Relaxed structures from a DFT study of one W atom on free-standing monolayer 1H-MoS2 with one S vacancy in the upper face, at 2% biaxial tension

They can include metastable forms and reference structures, such as a clean host or a free molecule. Learned potentials proposed many of the starting structures, and made any amorphous part.

A slab (Mo27S53W), relaxed in r2SCAN+rVV10:
81
Lattice="14.5613 8.407 0 -14.5613 8.407 0 0 0 17" pbc="T T F"
S -0.002 0.029 6.81
S -1.61 2.831 6.929
S 1.61 2.829 6.93
S -9.652 5.591 6.942
S 9.648 5.59 6.943
S -11.283 8.405 6.906
S 11.275 8.403 6.905
S -1.716 13.977 6.858
S 1.713 13.98 6.857
S -4.85 2.809 6.967
S 4.848 2.809 6.966
S -6.445 5.605 6.977
S -3.225 5.606 6.987
S -0.001 5.623 6.979
S 3.222 5.608 6.985
S 6.441 5.605 6.976
S -8.07 8.409 6.966
S -4.842 8.406 6.989
S -1.617 8.415 6.991
S 1.612 8.417 6.99
S 4.838 8.408 6.988
S 8.064 8.41 6.966
S -6.483 11.204 6.975
S -3.242 11.202 6.974
S -0.003 11.219 6.965
S 3.238 11.204 6.973
S 6.479 11.205 6.975
Mo -0.003 14.939 8.264
Mo -11.287 6.549 8.442
Mo 11.282 6.549 8.442
Mo -12.951 9.308 8.407
Mo 12.945 9.307 8.403
Mo -6.463 3.736 8.512
Mo -3.223 3.721 8.503
Mo 0.001 3.732 8.491
Mo 3.222 3.723 8.502
Mo 6.46 3.736 8.511
Mo -8.07 6.539 8.502
Mo -4.84 6.537 8.525
Mo -1.613 6.543 8.525
Mo 1.61 6.544 8.524
Mo 4.836 6.538 8.524
Mo 8.066 6.539 8.502
Mo -9.705 9.342 8.486
Mo -6.469 9.341 8.516
Mo 6.464 9.342 8.516
Mo 9.699 9.342 8.487
Mo -3.233 9.351 8.526
Mo -0.002 9.36 8.521
Mo 3.228 9.352 8.525
Mo -4.865 12.147 8.502
Mo 4.861 12.148 8.501
Mo -1.623 12.174 8.482
Mo 1.618 12.176 8.481
S 1.581 14.159 9.95
S -1.574 2.716 10.008
S 1.576 2.718 10.009
S -9.705 5.618 10.018
S 9.701 5.617 10.017
S -11.375 8.4 9.991
S -8.099 8.407 10.04
S 8.093 8.407 10.04
S 11.37 8.399 9.99
S -9.722 11.198 10.038
S -6.476 11.214 10.047
S -3.227 11.245 10.04
S 3.222 11.247 10.039
S 6.472 11.215 10.047
S 9.719 11.197 10.039
S -0.001 11.258 10.029
S -1.587 14.158 9.953
S -6.464 5.602 10.051
S -3.221 5.584 10.056
S -0.001 5.589 10.051
S 3.218 5.586 10.055
S 6.46 5.603 10.051
S -4.85 8.411 10.059
S -1.614 8.419 10.062
S 1.61 8.42 10.061
S 4.845 8.412 10.059
W -0.017 16.486 10.19

A slab (Mo27S53W), relaxed in r2SCAN+rVV10:
81
Lattice="14.5613 8.407 0 -14.5613 8.407 0 0 0 17" pbc="T T F"
S -11.159 8.32 6.859
S 11.157 8.32 6.858
S -0.001 0.088 6.99
S -4.865 2.819 7.006
S 4.863 2.819 7.007
S -1.627 2.892 6.989
S 1.625 2.892 6.989
S -6.436 5.609 7.02
S 6.433 5.609 7.02
S -8.005 8.392 6.991
S -4.808 8.418 7.042
S 4.805 8.418 7.042
S 8.003 8.392 6.991
S -6.461 11.21 7.02
S 6.459 11.21 7.02
S -4.897 13.984 7.002
S 4.895 13.984 7.002
S -1.597 14.066 7.038
S 1.595 14.066 7.038
S -3.226 5.616 7.054
S -0.001 5.639 7.059
S 3.224 5.616 7.054
S -1.602 8.431 7.07
S 1.6 8.431 7.07
S -3.208 11.236 7.051
S 3.205 11.236 7.052
S -0.001 11.253 7.069
Mo -12.703 9.34 8.386
Mo 12.701 9.34 8.386
Mo -8.055 6.535 8.543
Mo 8.053 6.535 8.543
Mo -11.274 6.55 8.516
Mo 11.272 6.55 8.516
Mo -9.635 9.317 8.496
Mo 9.633 9.317 8.496
Mo -6.474 3.738 8.551
Mo -3.248 3.728 8.571
Mo 3.246 3.728 8.571
Mo 6.472 3.738 8.551
Mo -0.001 3.775 8.585
Mo -4.838 6.548 8.58
Mo 4.836 6.548 8.58
Mo -1.612 6.553 8.604
Mo 1.61 6.553 8.604
Mo -6.44 9.342 8.559
Mo 6.438 9.342 8.559
Mo -3.218 9.368 8.595
Mo -0.001 9.379 8.61
Mo 3.216 9.368 8.595
Mo -4.859 12.148 8.563
Mo 4.857 12.148 8.563
Mo -1.611 12.207 8.589
Mo 1.609 12.207 8.589
Mo -0.001 15.086 8.565
W -0.001 0.8 9.962
S -11.243 8.391 10.028
S 11.241 8.391 10.028
S -1.586 2.712 10.097
S 1.583 2.712 10.097
S -9.685 5.613 10.078
S -6.464 5.6 10.098
S -3.239 5.594 10.12
S -0.001 5.619 10.142
S 3.237 5.594 10.12
S 6.462 5.6 10.098
S 9.683 5.614 10.078
S -8.057 8.4 10.077
S -4.84 8.421 10.117
S -1.616 8.432 10.141
S 1.614 8.432 10.141
S 4.838 8.421 10.117
S 8.055 8.4 10.077
S -9.682 11.173 10.068
S -6.472 11.213 10.094
S 6.47 11.213 10.094
S 9.68 11.173 10.068
S -3.232 11.257 10.119
S -0.001 11.276 10.134
S 3.23 11.257 10.119
S -1.62 14.15 10.095
S 1.618 14.15 10.095

A slab (Mo27S53W), relaxed in r2SCAN+rVV10:
81
Lattice="14.5613 8.407 0 -14.5613 8.407 0 0 0 17" pbc="T T F"
S -2.241 2.626 6.643
S 2.239 2.626 6.644
S -0.001 0.171 6.851
S -11.15 8.326 6.962
S 11.148 8.326 6.961
S -0.001 11.188 7.049
S -1.603 14.027 6.968
S 1.601 14.027 6.969
W -0.001 2.781 7.083
S -6.481 5.597 7.112
S -3.261 5.605 7.106
S 3.26 5.605 7.106
S 6.479 5.596 7.112
S -8.017 8.388 7.088
S -4.834 8.398 7.107
S -1.611 8.353 7.114
S 1.609 8.353 7.114
S 4.832 8.398 7.107
S 8.015 8.387 7.088
S -9.532 11.208 7.096
S -6.423 11.188 7.105
S -3.217 11.201 7.069
S 3.215 11.202 7.069
S 6.421 11.188 7.105
S 9.53 11.208 7.095
S -4.892 13.977 7.061
S 4.89 13.977 7.061
S -0.001 5.264 7.332
Mo -12.773 9.335 8.329
Mo 12.771 9.336 8.328
Mo -0.001 15.082 8.418
Mo -3.239 14.938 8.532
Mo 3.237 14.938 8.533
Mo -3.371 3.714 8.584
Mo 3.368 3.714 8.585
Mo -8.087 6.533 8.632
Mo -4.86 6.533 8.649
Mo 4.858 6.533 8.649
Mo 8.085 6.533 8.632
Mo -9.638 9.313 8.6
Mo -6.435 9.329 8.65
Mo -3.214 9.349 8.629
Mo -0.001 9.335 8.622
Mo 3.212 9.349 8.629
Mo 6.433 9.329 8.65
Mo 9.636 9.313 8.599
Mo -4.819 12.136 8.621
Mo 4.817 12.136 8.621
Mo -1.591 12.178 8.564
Mo 1.589 12.178 8.564
Mo -1.653 6.506 8.678
Mo 1.65 6.506 8.677
Mo -8.011 12.135 8.657
Mo 8.009 12.135 8.656
Mo -0.002 3.72 9.216
S -1.534 14.15 10.028
S 1.532 14.15 10.028
S -1.814 2.599 10.127
S 1.811 2.599 10.127
S -11.368 8.379 10.054
S 11.366 8.378 10.053
S -3.176 11.247 10.142
S -0.001 11.25 10.119
S 3.174 11.247 10.142
S -4.807 14.02 10.13
S 4.805 14.02 10.131
S -6.496 5.606 10.187
S -3.276 5.556 10.178
S 3.274 5.556 10.178
S 6.494 5.607 10.188
S -8.073 8.391 10.176
S -4.82 8.408 10.182
S -1.622 8.423 10.173
S 1.619 8.423 10.173
S 4.818 8.408 10.182
S 8.071 8.391 10.176
S -9.632 11.178 10.159
S -6.403 11.2 10.19
S 6.401 11.2 10.19
S 9.63 11.178 10.159
S -0.001 5.816 10.358

A slab (Mo27S53W, net moment 2 μB), relaxed in r2SCAN+rVV10:
81
Lattice="14.5613 8.407 0 -14.5613 8.407 0 0 0 17" pbc="T T F"
S 14.225 8.213 6.699
S 1.627 3.126 6.91
S -11.041 8.253 6.91
S 11.233 8.405 7.05
S -1.666 13.933 7.05
S -1.65 2.802 7.095
S 4.886 2.821 7.141
S 9.675 5.586 7.121
S -0.026 5.669 7.142
S 1.601 13.985 7.095
S 4.896 13.958 7.142
S -6.45 5.592 7.164
S -3.237 5.604 7.161
S 6.469 5.619 7.154
S 3.262 5.673 7.154
S -8.018 8.396 7.154
S -4.832 8.394 7.17
S -1.62 8.424 7.167
S 1.617 8.433 7.163
S 4.854 8.433 7.17
S 8.066 8.408 7.151
S -6.461 11.201 7.154
S -3.247 11.19 7.151
S -0.005 11.203 7.15
S 3.235 11.209 7.161
S 6.485 11.2 7.167
S 9.699 11.209 7.15
W 1.542 0.891 7.426
Mo 12.913 9.255 8.521
Mo -0.089 14.964 8.521
Mo -0.011 3.764 8.626
Mo 11.325 6.539 8.604
Mo 3.254 14.923 8.626
Mo -3.229 3.714 8.672
Mo 6.482 3.743 8.682
Mo 3.262 3.781 8.652
Mo -8.069 6.522 8.688
Mo -4.841 6.527 8.708
Mo 8.09 6.541 8.683
Mo -1.626 6.556 8.697
Mo 1.614 6.566 8.688
Mo 4.863 6.569 8.7
Mo -9.657 9.342 8.652
Mo -6.441 9.335 8.701
Mo -3.232 9.345 8.708
Mo 6.476 9.343 8.707
Mo 9.702 9.33 8.668
Mo -0.002 9.356 8.702
Mo 3.232 9.359 8.708
Mo -4.852 12.143 8.683
Mo -1.63 12.144 8.668
Mo 4.864 12.129 8.697
Mo 8.101 12.135 8.702
Mo 1.601 12.161 8.672
Mo 1.326 0.767 9.607
S -1.559 2.677 10.123
S 11.4 8.384 10.143
S -1.601 14.088 10.143
S 1.539 14.125 10.123
S 4.848 2.799 10.183
S -6.464 5.595 10.24
S -3.219 5.574 10.232
S -0.017 5.601 10.201
S 3.246 5.623 10.213
S 6.482 5.608 10.227
S 9.737 5.622 10.192
S -8.069 8.407 10.213
S -4.838 8.399 10.247
S -1.615 8.417 10.244
S 1.613 8.419 10.24
S 4.854 8.425 10.247
S 8.108 8.398 10.229
S -6.464 11.217 10.227
S -3.235 11.23 10.229
S -0.007 11.24 10.223
S 3.217 11.24 10.232
S 6.481 11.208 10.243
S 9.73 11.189 10.223
S 4.842 13.999 10.201
S 1.593 2.979 10.301
S -11.186 8.298 10.301

A slab (Mo27S53W, net moment 2 μB), relaxed in r2SCAN+rVV10:
81
Lattice="14.5613 8.407 0 -14.5613 8.407 0 0 0 17" pbc="T T F"
W -0.001 1.87 6.467
S -1.815 2.904 7.196
S 1.813 2.903 7.195
S -11.227 8.374 7.343
S 11.225 8.374 7.343
S -1.681 13.927 7.343
S 1.678 13.927 7.342
S -6.483 5.609 7.45
S 6.481 5.609 7.45
S -3.284 5.657 7.417
S -0.001 5.658 7.385
S 3.282 5.656 7.417
S -8.062 8.403 7.444
S -1.629 8.424 7.432
S 1.627 8.424 7.432
S 8.06 8.404 7.444
S -9.635 11.212 7.423
S -3.255 11.185 7.435
S -0.001 11.186 7.425
S 3.253 11.185 7.435
S 9.633 11.212 7.423
S -4.887 13.989 7.427
S 4.884 13.989 7.427
S -4.866 8.416 7.455
S 4.864 8.416 7.455
S -6.463 11.203 7.454
S 6.461 11.203 7.454
S -0.002 16.704 7.463
Mo -12.856 9.381 8.76
Mo 12.853 9.382 8.76
Mo -0.001 14.816 8.786
Mo -3.297 3.763 8.922
Mo -0.001 3.754 8.858
Mo 3.295 3.763 8.922
Mo -1.628 6.549 8.946
Mo 1.626 6.549 8.946
Mo 11.317 6.533 8.915
Mo -1.632 12.128 8.948
Mo 1.629 12.128 8.947
Mo 3.242 14.94 8.914
Mo -8.09 6.539 8.983
Mo 8.088 6.539 8.983
Mo -4.87 6.55 8.985
Mo 4.868 6.55 8.985
Mo -9.695 9.335 8.953
Mo -6.472 9.343 8.997
Mo -3.241 9.339 8.986
Mo -0.001 9.337 8.968
Mo 3.239 9.339 8.986
Mo 6.47 9.343 8.997
Mo 9.693 9.335 8.953
Mo -8.071 12.147 8.985
Mo -4.851 12.136 8.981
Mo 4.849 12.136 8.981
Mo 8.069 12.147 8.985
S -1.592 2.766 10.348
S 1.59 2.765 10.348
S -0.001 5.578 10.441
S -11.406 8.408 10.433
S 11.405 8.408 10.433
S -1.584 14.057 10.435
S 1.582 14.057 10.435
S 4.848 2.798 10.495
S -6.481 5.607 10.527
S -3.233 5.598 10.491
S 3.231 5.598 10.491
S 6.479 5.607 10.527
S -8.108 8.408 10.52
S -4.855 8.408 10.533
S -1.615 8.394 10.508
S 1.612 8.394 10.508
S 4.853 8.408 10.533
S 8.106 8.408 10.52
S -6.464 11.215 10.532
S -3.225 11.214 10.517
S -0.001 11.217 10.49
S 3.223 11.214 10.517
S 6.461 11.215 10.532
S 9.711 11.204 10.494
S -4.827 14.023 10.494
S 4.825 14.023 10.494

A slab (Mo27S53W), relaxed in r2SCAN+rVV10:
81
Lattice="14.5613 8.407 0 -14.5613 8.407 0 0 0 17" pbc="T T F"
S 14.534 8.393 6.81
S -1.641 2.847 6.903
S 1.598 2.899 6.86
S -0.016 5.659 6.944
S -11.248 8.337 6.854
S 11.301 8.382 6.925
S -1.641 14.006 6.933
S 1.639 13.976 6.909
S 4.894 13.967 6.941
S 4.843 2.799 6.965
S -6.464 5.598 6.972
S -3.251 5.623 6.964
S 3.238 5.608 6.977
S 6.463 5.597 6.991
S 9.691 5.595 6.979
S -8.081 8.405 6.97
S -4.861 8.418 6.986
S -1.633 8.431 6.977
S 1.616 8.415 6.977
S 4.857 8.393 6.99
S 8.091 8.393 6.985
S -6.483 11.208 6.989
S -3.244 11.219 6.985
S -0.009 11.209 6.967
S 3.241 11.188 6.967
S 6.483 11.182 6.976
S 9.701 11.201 6.964
Mo -12.935 9.341 8.263
Mo -1.594 0.95 8.399
Mo -0.032 3.764 8.443
Mo 3.248 14.905 8.441
Mo 0.025 14.974 8.412
Mo -3.242 3.742 8.485
Mo 3.205 3.719 8.485
Mo 6.454 3.726 8.521
Mo -8.089 6.527 8.498
Mo -4.858 6.543 8.514
Mo 1.608 6.543 8.504
Mo 4.846 6.527 8.527
Mo 8.087 6.53 8.525
Mo 11.329 6.539 8.491
Mo -1.631 6.556 8.501
Mo -9.732 9.322 8.478
Mo -6.484 9.34 8.523
Mo -0.005 9.349 8.512
Mo 3.236 9.336 8.518
Mo 6.479 9.327 8.524
Mo 9.725 9.335 8.5
Mo -3.243 9.355 8.524
Mo -4.862 12.145 8.524
Mo 1.618 12.14 8.488
Mo 4.863 12.124 8.5
Mo 8.093 12.134 8.509
Mo -1.613 12.162 8.504
S -11.461 8.364 9.944
S 1.5 2.692 9.958
S -4.84 2.796 10.036
S -1.593 2.765 9.989
S -6.476 5.599 10.045
S -3.236 5.599 10.039
S -0.016 5.6 10.018
S 3.208 5.574 10.042
S -8.127 8.396 10.036
S 1.611 8.406 10.049
S 11.419 8.412 10.006
S -9.749 11.182 10.029
S 0.002 11.227 10.039
S 3.231 11.215 10.04
S 4.845 14 10.016
S -1.567 14.09 10.011
S 1.602 14.059 9.992
S 6.463 5.592 10.063
S 9.72 5.611 10.05
S -4.862 8.409 10.057
S -1.623 8.416 10.051
S 4.851 8.399 10.06
S 8.114 8.402 10.055
S -6.487 11.206 10.06
S -3.229 11.232 10.055
S 6.477 11.201 10.05
W 0.268 0.199 10.19

A slab (Mo27S53W), relaxed in r2SCAN+rVV10:
81
Lattice="14.5613 8.407 0 -14.5613 8.407 0 0 0 17" pbc="T T F"
S -14.537 8.392 6.809
S 1.638 2.844 6.905
S -1.599 2.901 6.858
S 0.015 5.661 6.942
S 11.249 8.34 6.858
S -11.306 8.385 6.928
S -4.895 13.969 6.942
S -1.644 13.973 6.905
S 1.645 14.004 6.929
S -4.846 2.797 6.964
S -9.692 5.595 6.977
S -6.466 5.596 6.989
S -3.24 5.61 6.973
S 3.249 5.622 6.965
S 6.463 5.599 6.973
S -8.094 8.394 6.984
S -4.861 8.394 6.987
S -1.618 8.417 6.973
S 1.632 8.431 6.975
S 4.861 8.418 6.987
S 8.082 8.406 6.973
S -9.704 11.201 6.965
S -6.486 11.184 6.975
S -3.245 11.188 6.965
S 0.008 11.209 6.965
S 3.244 11.219 6.984
S 6.481 11.207 6.989
Mo -1.623 0.937 8.265
Mo 1.586 0.946 8.404
Mo 0.029 3.766 8.441
Mo -3.248 14.905 8.442
Mo -0.027 14.966 8.405
Mo -6.455 3.726 8.52
Mo -3.208 3.722 8.481
Mo 3.239 3.74 8.485
Mo -11.329 6.54 8.489
Mo -8.089 6.53 8.523
Mo -4.848 6.528 8.524
Mo -1.61 6.544 8.5
Mo 4.857 6.542 8.515
Mo 8.088 6.528 8.5
Mo 1.629 6.557 8.5
Mo -9.728 9.336 8.501
Mo -6.481 9.327 8.523
Mo -3.238 9.336 8.515
Mo 0.004 9.35 8.51
Mo 6.483 9.34 8.524
Mo 9.733 9.323 8.481
Mo 3.242 9.355 8.523
Mo -8.096 12.134 8.51
Mo -4.865 12.124 8.5
Mo -1.62 12.138 8.485
Mo 4.861 12.146 8.523
Mo 1.612 12.162 8.501
S -1.508 2.7 9.951
S -4.812 2.778 10.029
S 1.587 2.765 9.989
S 4.837 2.796 10.037
S -9.722 5.612 10.049
S -3.21 5.576 10.038
S 0.013 5.602 10.016
S 3.233 5.599 10.038
S 6.474 5.6 10.046
S -11.421 8.411 10.007
S -1.613 8.406 10.046
S 1.621 8.416 10.049
S 8.127 8.397 10.038
S 11.469 8.362 9.951
S -6.479 11.201 10.05
S -3.233 11.214 10.038
S -0.004 11.226 10.037
S -4.846 14 10.017
S -1.601 14.056 9.99
S 1.566 14.091 10.007
S -6.464 5.593 10.06
S -8.115 8.402 10.054
S -4.853 8.399 10.057
S 4.86 8.409 10.057
S 3.226 11.232 10.054
S 6.485 11.207 10.06
W -0.281 0.164 10.191

A slab (Mo27S53W, net moment 2 μB), relaxed in r2SCAN+rVV10:
81
Lattice="14.5613 8.407 0 -14.5613 8.407 0 0 0 17" pbc="T T F"
S -11.001 8.233 6.759
S 10.999 8.233 6.76
S -6.408 5.588 6.99
S -3.208 5.607 7.041
S 3.206 5.607 7.041
S 6.406 5.588 6.99
S -0.001 5.793 6.992
S -7.937 8.364 6.951
S -4.78 8.405 7.012
S 4.778 8.405 7.012
S 7.935 8.364 6.951
S 14.56 8.406 6.988
S -9.683 11.212 6.982
S -6.464 11.182 6.985
S -3.216 11.233 7.018
S 3.214 11.233 7.018
S 6.462 11.182 6.985
S 9.68 11.212 6.982
S -0.001 11.254 7.045
S -4.948 13.934 6.959
S 4.945 13.934 6.959
S -1.601 14.031 6.991
S 1.599 14.031 6.991
S -1.618 2.825 7.058
S 1.615 2.825 7.058
S -1.607 8.469 7.051
S 1.605 8.469 7.051
Mo -12.392 9.158 8.366
Mo 12.392 9.157 8.366
Mo -11.216 6.503 8.459
Mo -8.021 6.51 8.508
Mo 8.019 6.51 8.508
Mo 11.214 6.503 8.459
Mo -9.544 9.29 8.465
Mo -6.405 9.32 8.529
Mo 6.403 9.321 8.53
Mo 9.542 9.291 8.466
Mo -8.085 12.124 8.521
Mo -4.879 12.121 8.53
Mo 4.877 12.121 8.53
Mo 8.083 12.124 8.521
Mo -0.001 15.016 8.519
Mo -3.274 3.731 8.557
Mo 3.272 3.731 8.558
Mo -0.001 4.144 8.635
Mo -4.818 6.54 8.557
Mo 4.816 6.54 8.557
Mo -1.616 6.616 8.602
Mo 1.614 6.616 8.602
Mo -3.22 9.385 8.572
Mo -0.001 9.404 8.595
Mo 3.218 9.385 8.572
Mo -1.623 12.199 8.563
Mo 1.621 12.2 8.563
W 0 1.692 8.657
S -9.65 5.575 10.04
S 9.648 5.575 10.04
S -9.658 11.16 10.049
S 9.657 11.16 10.049
S -1.635 14.141 10.038
S 1.632 14.141 10.039
S -1.657 2.684 10.113
S 1.655 2.685 10.114
S -6.447 5.581 10.067
S -3.24 5.587 10.107
S 3.238 5.587 10.107
S 6.445 5.581 10.067
S -11.099 8.305 10.06
S 11.097 8.305 10.059
S -7.994 8.37 10.052
S -4.82 8.411 10.097
S 4.818 8.41 10.097
S 7.992 8.37 10.052
S -1.629 8.487 10.133
S 1.627 8.487 10.134
S -6.473 11.188 10.069
S 6.471 11.188 10.069
S -3.245 11.264 10.097
S -0.001 11.291 10.112
S 3.243 11.264 10.097
S -0.001 5.821 10.241

A slab (Mo27S53W, net moment 2 μB), relaxed in r2SCAN+rVV10:
81
Lattice="14.5613 8.407 0 -14.5613 8.407 0 0 0 17" pbc="T T F"
S -11.036 8.261 6.848
S -1.858 2.67 6.918
S 1.85 2.676 6.851
S -0.026 5.872 6.946
S 11.15 8.287 6.895
S -1.588 8.701 6.918
S 9.519 11.072 6.929
S -3.089 5.544 7.046
S 6.432 5.55 6.999
S -6.385 5.562 7.006
S 3.218 5.584 6.991
S -7.938 8.342 6.98
S 7.98 8.322 6.987
S -4.77 8.382 7.006
S 4.81 8.379 7.005
S 1.628 8.505 6.996
S -9.631 11.157 6.995
S -6.441 11.168 6.994
S 3.24 11.24 6.99
S 6.434 11.158 7.001
S -3.231 11.291 6.996
S 0.033 11.342 6.99
S -4.914 13.968 6.985
S 4.951 13.952 6.989
S -1.604 14.054 6.96
S 1.646 14.066 6.96
S 0.057 0.125 7.108
W 0.135 2.333 8.423
Mo -12.469 9.2 8.436
Mo -3.546 3.489 8.525
Mo 3.302 3.692 8.507
Mo -1.252 4.525 8.478
Mo -11.222 6.504 8.503
Mo -7.992 6.489 8.532
Mo -4.772 6.512 8.538
Mo 4.819 6.497 8.537
Mo 8.03 6.481 8.534
Mo 1.656 6.623 8.512
Mo -1.543 7.004 8.524
Mo 12.643 9.147 8.476
Mo -9.548 9.247 8.511
Mo 9.581 9.236 8.527
Mo -6.382 9.305 8.537
Mo 6.418 9.29 8.542
Mo -3.204 9.445 8.54
Mo 3.228 9.386 8.539
Mo 0.018 9.51 8.535
Mo -8.059 12.088 8.535
Mo -4.867 12.143 8.536
Mo 4.864 12.116 8.537
Mo 8.05 12.081 8.544
Mo -1.602 12.232 8.534
Mo 1.649 12.227 8.525
Mo -3.291 14.908 8.51
Mo -0.007 14.986 8.472
S -1.714 2.603 10.037
S -3.067 5.527 9.994
S 1.613 14.126 10.031
S 1.754 2.53 10.081
S 6.432 5.547 10.075
S -9.634 5.563 10.063
S -6.389 5.567 10.074
S 3.194 5.557 10.052
S -0.025 5.828 10.057
S -11.094 8.278 10.097
S -7.964 8.348 10.076
S 7.994 8.32 10.083
S 11.195 8.284 10.104
S -4.772 8.381 10.074
S 4.805 8.375 10.076
S 1.623 8.483 10.063
S -9.655 11.142 10.051
S 9.545 11.063 10.143
S -6.444 11.17 10.079
S 6.43 11.161 10.083
S -3.227 11.301 10.08
S 3.232 11.25 10.079
S 0.037 11.35 10.078
S -4.895 13.981 10.069
S -1.596 14.12 10.055
S -1.582 8.687 10.152

A slab (Mo27S53W, net moment 2 μB), relaxed in r2SCAN+rVV10:
81
Lattice="14.5613 8.407 0 -14.5613 8.407 0 0 0 17" pbc="T T F"
S -2.002 2.545 6.465
S 11.129 8.211 6.637
S 1.872 2.744 6.654
S -14.488 8.369 6.688
S -1.594 13.945 6.746
S 7.997 8.35 6.82
S -11.211 8.376 6.795
S 9.61 11.184 6.825
S -4.947 13.898 6.809
S 1.659 14.003 6.788
S -9.63 5.618 6.897
S 6.419 5.554 6.905
S 4.838 8.403 6.903
S -6.493 11.13 6.93
S -9.679 11.207 6.934
S -3.243 11.182 6.893
S 0.036 11.218 6.886
S 3.266 11.239 6.875
S 6.477 11.221 6.892
S -6.371 5.633 6.973
S 3.196 5.652 6.98
S -4.813 8.34 7.006
S -8.043 8.388 6.956
S 1.622 8.404 6.987
S -1.576 8.464 6.975
S -3.086 5.624 7.087
S -0.036 5.428 7.465
W -0.142 2.767 7.766
Mo 12.796 9.089 8.053
Mo -12.861 9.266 8.234
Mo 0.009 14.974 8.234
Mo 9.647 9.255 8.307
Mo -3.278 14.847 8.263
Mo -3.288 3.524 8.384
Mo 3.284 3.779 8.45
Mo 8.063 6.497 8.381
Mo -11.311 6.554 8.374
Mo 6.468 9.331 8.411
Mo 3.27 9.411 8.445
Mo -4.877 12.113 8.416
Mo 8.103 12.122 8.438
Mo -1.598 12.173 8.381
Mo 1.642 12.198 8.395
Mo 4.874 12.165 8.425
Mo -8.045 6.529 8.486
Mo 4.858 6.548 8.469
Mo -9.706 9.323 8.455
Mo -6.45 9.306 8.511
Mo -3.216 9.391 8.497
Mo 0.028 9.438 8.502
Mo -8.089 12.107 8.47
Mo -4.76 6.491 8.555
Mo 1.708 6.655 8.643
Mo -1.557 6.825 8.698
Mo -0.709 4.397 9.512
S -1.746 2.318 9.812
S 1.423 2.811 9.83
S 11.316 8.265 9.764
S -1.585 14.113 9.824
S -11.409 8.393 9.928
S 8.095 8.363 9.909
S 9.684 11.07 9.927
S -4.849 13.997 9.893
S 1.564 14.133 9.867
S -9.721 5.619 9.962
S -6.423 5.557 10.027
S 6.496 5.597 9.977
S -8.1 8.391 10.025
S 4.882 8.44 9.98
S -9.73 11.189 10.007
S -6.459 11.198 10.009
S 6.478 11.198 9.961
S -3.225 11.302 9.966
S 0.028 11.342 9.968
S 3.253 11.292 9.963
S -2.959 5.354 10.098
S 3.315 5.598 10.061
S -4.808 8.389 10.053
S 1.722 8.602 10.052
S -1.615 8.689 10.132
S 0.15 6.281 10.535

A slab (Mo27S53W, net moment 2 μB), relaxed in r2SCAN+rVV10:
81
Lattice="14.5613 8.407 0 -14.5613 8.407 0 0 0 17" pbc="T T F"
S -2.238 2.632 6.642
S 2.241 2.633 6.642
S 0.002 0.178 6.85
S -11.147 8.334 6.962
S 11.151 8.333 6.962
S 0.002 11.196 7.048
S -1.6 14.035 6.969
S 1.604 14.035 6.969
W 0.002 2.789 7.083
S -6.477 5.604 7.112
S -3.258 5.612 7.106
S 3.262 5.612 7.106
S 6.481 5.604 7.112
S -8.014 8.395 7.088
S -4.831 8.405 7.107
S -1.608 8.361 7.114
S 1.612 8.361 7.115
S 4.835 8.405 7.107
S 8.018 8.395 7.088
S -9.53 11.215 7.096
S -6.42 11.195 7.105
S -3.214 11.209 7.069
S 3.218 11.209 7.069
S 6.424 11.195 7.105
S 9.534 11.215 7.096
S -4.889 13.985 7.061
S 4.893 13.985 7.061
S 0.002 5.273 7.331
Mo -12.771 9.343 8.328
Mo 12.775 9.342 8.328
Mo 0.001 15.09 8.418
Mo -11.321 6.539 8.532
Mo 11.325 6.538 8.532
Mo -3.366 3.721 8.584
Mo 3.37 3.721 8.584
Mo -8.084 6.54 8.632
Mo -4.857 6.54 8.649
Mo 4.861 6.54 8.649
Mo 8.088 6.54 8.632
Mo -9.635 9.32 8.599
Mo -6.432 9.336 8.65
Mo 0.002 9.343 8.622
Mo 6.436 9.337 8.65
Mo 9.639 9.32 8.599
Mo -3.211 9.356 8.629
Mo 3.215 9.356 8.629
Mo -4.817 12.143 8.621
Mo 4.821 12.143 8.621
Mo -1.588 12.186 8.564
Mo 1.592 12.186 8.564
Mo -1.649 6.513 8.678
Mo 1.653 6.513 8.678
Mo -8.008 12.142 8.656
Mo 8.012 12.142 8.656
Mo 0.002 3.729 9.217
S -1.532 14.157 10.028
S 1.535 14.158 10.028
S -1.81 2.606 10.127
S 1.813 2.606 10.127
S -11.365 8.386 10.053
S 11.369 8.386 10.053
S -3.173 11.255 10.142
S 0.002 11.258 10.119
S 3.177 11.255 10.142
S -4.804 14.027 10.13
S 4.808 14.027 10.13
S -6.492 5.614 10.187
S -3.273 5.563 10.178
S 3.277 5.563 10.178
S 6.496 5.614 10.188
S -8.07 8.398 10.176
S -4.817 8.415 10.182
S -1.618 8.431 10.173
S 1.622 8.431 10.173
S 4.821 8.415 10.183
S 8.074 8.398 10.176
S -9.63 11.185 10.159
S -6.401 11.207 10.19
S 6.405 11.208 10.19
S 9.634 11.185 10.159
S 0.002 5.824 10.358
